Relaxed surfaces of NiMn2Co3Si3 (P63/mcm)

Miller indices refer to the conventional cell with roughly a = 6.8 Å, c = 5.0 Å. A slab's termination, or an adsorbate's site, needn't be the most stable one. Unless it was free, the lattice is the bulk crystal's, which may come from another functional.

A (0001) slab (18 Co, 12 Mn, 6 Ni and 18 Si atoms, net moment 11.2 μB), relaxed in r2SCAN with the first 21 atoms held:
54
Lattice="6.7772 0 0 -3.3886 5.8693 0 0 0 29.3841" pbc="T T F"
Ni 0 0 12.175
Mn 3.389 1.956 12.175
Mn 0 3.913 12.175
Si 2.146 0 13.433
Co 4.438 0 13.433
Si -1.073 1.859 13.433
Co 1.17 2.026 13.433
Co -2.219 3.843 13.433
Si 2.315 4.011 13.433
Ni 0 0 14.692
Mn 3.389 1.956 14.692
Mn 0 3.913 14.692
Co 2.34 0 15.951
Si 4.631 0 15.951
Si 1.073 1.859 15.951
Co -1.17 2.026 15.951
Co 2.219 3.843 15.951
Si -2.315 4.011 15.951
Ni 0 0 17.209
Mn 3.389 1.956 17.209
Mn 0 3.913 17.209
Mn 3.389 1.956 7.243
Si -1.078 1.964 8.243
Si 2.227 3.954 8.243
Si -1.149 5.821 8.243
Co 4.536 0.022 8.837
Co 1.14 1.929 8.837
Co 4.49 3.918 8.837
Ni 0 0 9.489
Mn 0 3.913 9.502
Mn 3.389 1.956 9.686
Co -1.137 1.996 10.638
Co 2.229 3.887 10.638
Co -1.092 5.856 10.638
Si 4.605 0.006 11.109
Si 1.092 1.878 11.109
Si 4.47 3.985 11.109
Si -1.08 1.891 18.294
Si 2.291 3.989 18.294
Si -1.211 5.859 18.294
Co 4.466 0.017 18.814
Co 1.17 1.993 18.814
Co 4.53 3.859 18.814
Ni 0 0 19.608
Mn 0 3.913 19.743
Mn 3.389 1.956 19.933
Co -1.087 1.939 20.598
Co 2.253 3.959 20.598
Co -1.166 5.841 20.598
Si 4.528 0.062 21.241
Si 1.178 1.917 21.241
Si 4.459 3.89 21.241
Ni 0 0 21.893
Mn 0 3.913 22.199

A (0001) slab (18 Co, 12 Mn, 6 Ni and 18 Si atoms, net moment 3.4 μB), relaxed in r2SCAN with the first 18 atoms held:
54
Lattice="6.7772 0 0 -3.3886 5.8693 0 0 0 28.1254" pbc="T T F"
Co 2.34 0 12.175
Si 4.631 0 12.175
Si 1.073 1.859 12.175
Co -1.17 2.026 12.175
Co 2.219 3.843 12.175
Si -2.315 4.011 12.175
Ni 0 0 13.433
Mn 3.389 1.956 13.433
Mn 0 3.913 13.433
Si 2.146 0 14.692
Co 4.438 0 14.692
Si -1.073 1.859 14.692
Co 1.17 2.026 14.692
Co -2.219 3.843 14.692
Si 2.315 4.011 14.692
Ni 0 0 15.951
Mn 3.389 1.956 15.951
Mn 0 3.913 15.951
Si 4.479 0 7.059
Si 1.149 1.99 7.059
Si -2.239 3.879 7.059
Co 2.206 0 7.588
Co -1.103 1.91 7.588
Co 2.286 3.959 7.588
Ni 0 0 8.285
Mn 3.389 1.956 8.251
Mn 0 3.913 8.251
Co 4.455 0 9.405
Co 1.161 2.011 9.405
Co -2.228 3.858 9.405
Si 2.158 0 9.852
Si -1.079 1.869 9.852
Si 2.31 4.001 9.852
Ni 0 0 10.872
Mn 3.389 1.956 10.883
Mn 0 3.913 10.883
Si 4.653 0 17.162
Si 1.062 1.84 17.162
Si -2.326 4.029 17.162
Co 2.369 0 17.334
Co -1.184 2.051 17.334
Co 2.204 3.818 17.334
Ni 0 0 18.393
Mn 3.389 1.956 18.461
Mn 0 3.913 18.461
Co 4.38 0 19.625
Co 1.198 2.076 19.625
Co -2.19 3.794 19.625
Si 2.093 0 19.837
Si -1.047 1.813 19.837
Si 2.342 4.056 19.837
Ni 0 0 20.755
Mn 3.389 1.956 20.966
Mn 0 3.913 20.966

A (10-10) slab (12 Co, 8 Mn, 4 Ni and 12 Si atoms, net moment 4.4 μB), relaxed in r2SCAN with the first 12 atoms held:
36
Lattice="5.0347 0 0 0 6.7772 0 0 0 24.1598" pbc="T T F"
Co 3.776 2.219 10.983
Co 1.259 4.558 10.983
Mn 0 0 11.053
Mn 2.517 0 11.053
Si 1.259 2.315 11.151
Si 3.776 4.462 11.151
Co 1.259 1.049 13.009
Si 3.776 1.242 13.009
Ni 0 3.389 13.009
Ni 2.517 3.389 13.009
Si 1.259 5.535 13.009
Co 3.776 5.728 13.009
Co 3.749 2.405 7.03
Co 1.285 4.373 7.03
Si 1.234 1.998 7.053
Si 3.801 4.779 7.053
Ni 0 0 7.32
Ni 2.517 0 7.333
Si 3.788 1.092 8.96
Mn 2.517 3.389 9.007
Si 1.246 5.685 8.96
Mn 0 3.389 9.097
Co 1.262 1.186 9.226
Co 3.772 5.591 9.226
Si 1.267 2.269 14.92
Si 3.768 4.508 14.92
Mn 0 0 14.987
Mn 2.517 0 15.016
Co 3.794 2.255 14.981
Co 1.241 4.522 14.981
Mn 0 3.389 16.878
Co 1.435 1.055 16.959
Mn 2.517 3.389 16.975
Co 3.6 5.722 16.959
Si 3.862 1.222 17.062
Si 1.173 5.556 17.062

A (11-22) slab (36 Co, 24 Mn, 12 Ni and 36 Si atoms, net moment 15.3 μB), relaxed in r2SCAN with the first 36 atoms held:
108
Lattice="8.4427 0 0 0 11.7385 0 0 0 25.1535" pbc="T T F"
Co 7.132 0 11.182
Si 2.892 1.859 11.196
Si 2.892 9.88 11.196
Co 7.035 3.843 11.254
Si 2.756 5.869 11.297
Co 7.035 7.895 11.254
Ni 4.504 0 11.566
Mn 0.282 1.956 11.566
Mn 4.504 3.913 11.566
Ni 0.282 5.869 11.566
Mn 4.504 7.826 11.566
Mn 0.282 9.782 11.566
Si 6.251 5.869 11.836
Si 6.116 1.859 11.937
Co 1.972 3.843 11.879
Co 1.972 7.895 11.879
Si 6.116 9.88 11.937
Co 1.875 0 11.951
Si 0.171 4.011 13.217
Co 4.412 5.869 13.202
Si 0.171 7.728 13.217
Si 0.036 0 13.318
Co 4.315 2.026 13.274
Co 4.315 9.712 13.274
Ni 6.005 0 13.587
Mn 1.783 1.956 13.587
Mn 6.005 3.913 13.587
Ni 1.783 5.869 13.587
Mn 6.005 7.826 13.587
Mn 1.783 9.782 13.587
Si 3.531 0 13.857
Co 7.694 2.026 13.9
Co 7.694 9.712 13.9
Si 3.395 4.011 13.958
Co 7.597 5.869 13.972
Si 3.395 7.728 13.958
Si 7.961 5.869 6.988
Mn 1.529 3.94 7.183
Mn 1.529 7.799 7.183
Si 0.07 1.856 7.273
Si 0.07 9.883 7.273
Mn 5.84 1.916 7.352
Co 4.273 3.906 7.445
Co 4.273 7.833 7.445
Mn 5.84 9.823 7.352
Si 3.046 1.905 7.541
Si 3.046 9.833 7.541
Ni 1.518 0 7.63
Co 4.246 0 7.636
Ni 5.77 5.869 7.564
Si 3.189 5.869 7.69
Co 7.397 0 7.887
Co 7.628 3.876 7.938
Co 7.628 7.863 7.938
Co 1.069 5.869 8.701
Si 5.712 3.974 9.232
Si 5.712 7.765 9.232
Co 1.435 2.066 9.276
Co 1.435 9.672 9.276
Si 5.602 0 9.404
Co 4.419 2.01 9.494
Mn 2.909 4.021 9.484
Mn 2.909 7.717 9.484
Co 4.419 9.728 9.494
Mn 7.217 1.984 9.55
Ni 7.128 5.869 9.615
Mn 7.217 9.755 9.55
Ni 2.873 0 9.695
Co 4.494 5.869 9.746
Si 0.519 0 9.806
Si 0.409 4.05 9.94
Si 0.409 7.689 9.94
Si 5.878 1.819 15.213
Si 5.878 9.919 15.213
Si 5.768 5.869 15.348
Co 1.793 0 15.408
Ni 7.601 0 15.538
Ni 3.414 5.869 15.459
Mn 7.513 3.885 15.603
Mn 7.513 7.853 15.603
Mn 3.378 1.848 15.669
Co 1.868 3.859 15.659
Si 0.685 5.869 15.749
Co 1.868 7.88 15.659
Mn 3.378 9.89 15.669
Si 0.575 1.896 15.921
Co 4.852 3.803 15.877
Co 4.852 7.936 15.877
Si 0.575 9.843 15.921
Co 5.218 0 16.453
Co 7.101 1.993 17.216
Co 7.101 9.745 17.216
Co 7.332 5.869 17.266
Si 3.098 0 17.464
Co 2.041 5.869 17.517
Ni 4.769 5.869 17.523
Ni 0.517 0 17.589
Si 3.241 3.964 17.612
Si 3.241 7.775 17.612
Co 2.014 1.964 17.708
Co 2.014 9.775 17.708
Mn 0.447 3.953 17.802
Mn 0.447 7.785 17.802
Si 6.216 4.014 17.881
Si 6.216 7.725 17.881
Mn 4.758 1.929 17.97
Mn 4.758 9.809 17.97
Si 6.769 0 18.165

A (10-12) slab (30 Co, 20 Mn, 10 Ni and 30 Si atoms), relaxed in r2SCAN with the first 32 atoms held:
90
Lattice="6.7772 0 0 0 12.7727 0 0 0 25.8477" pbc="T T F"
Mn 3.389 4.775 10.996
Mn 0 11.161 10.996
Si 1.073 0.772 11.343
Si 2.315 7.159 11.343
Co 5.607 0.619 11.409
Co 4.558 7.005 11.409
Ni 0 2.977 11.767
Ni 3.389 9.363 11.767
Co 1.17 5.335 12.125
Co 2.219 11.721 12.125
Si 5.704 5.181 12.191
Si 4.462 11.568 12.191
Mn 3.389 1.179 12.538
Mn 0 7.565 12.538
Si 2.146 3.473 12.924
Co 4.438 3.473 12.924
Si 1.242 9.859 12.924
Co 5.728 9.859 12.924
Mn 3.389 5.767 13.309
Mn 0 12.153 13.309
Co 1.17 1.611 13.722
Si 5.704 1.765 13.657
Co 2.219 7.997 13.722
Si 4.462 8.151 13.657
Ni 0 3.969 14.081
Ni 3.389 10.355 14.081
Co 5.607 6.327 14.439
Co 4.558 12.714 14.439
Si 1.073 6.174 14.505
Si 2.315 12.56 14.505
Mn 3.389 2.171 14.852
Mn 0 8.557 14.852
Ni 0.006 1.191 7.373
Si 5.688 3.173 7.363
Si 4.413 9.549 7.513
Mn 6.754 5.652 7.749
Mn 3.387 12.03 7.74
Si 2.207 1.526 8.014
Co 0.998 3.438 8.059
Co 2.325 9.843 8.095
Si 1.151 7.916 8.161
Mn 3.353 3.931 8.376
Mn 0.008 10.321 8.391
Co 4.445 1.694 8.522
Co 5.661 8.098 8.672
Co 2.139 6.018 9.026
Co 1.231 12.448 9.046
Si 5.716 12.596 8.963
Si 4.432 6.173 9.063
Co 5.594 4.194 9.493
Ni 3.361 8.182 9.461
Ni 6.715 1.882 9.616
Co 4.554 10.613 9.56
Si 1.056 4.269 10.086
Si 2.315 10.68 10.099
Mn 3.464 0.153 10.191
Mn 6.726 6.523 10.213
Co 2.337 2.368 10.255
Co 1.039 8.796 10.349
Si 4.598 2.524 10.7
Si 5.544 8.952 10.769
Si 4.598 4.422 15.148
Si 5.543 10.767 15.078
Co 1.039 10.922 15.498
Mn 6.726 0.423 15.635
Co 2.337 4.578 15.592
Mn 3.464 6.793 15.657
Si 2.315 9.039 15.749
Si 1.056 2.678 15.761
Ni 6.715 5.064 16.231
Co 4.554 9.106 16.288
Co 5.594 2.752 16.355
Ni 3.361 11.537 16.386
Si 4.432 0.773 16.785
Co 2.139 0.929 16.822
Co 1.231 7.27 16.802
Si 5.716 7.123 16.885
Co 5.661 11.621 17.175
Co 4.445 5.253 17.326
Mn 3.353 3.015 17.472
Mn 0.008 9.398 17.457
Si 1.152 11.803 17.685
Co 0.998 3.508 17.789
Si 2.207 5.42 17.834
Co 2.324 9.876 17.752
Mn 6.754 1.294 18.098
Mn 3.387 7.689 18.107
Si 4.412 10.171 18.335
Si 5.688 3.773 18.484
Ni 0.006 5.755 18.474
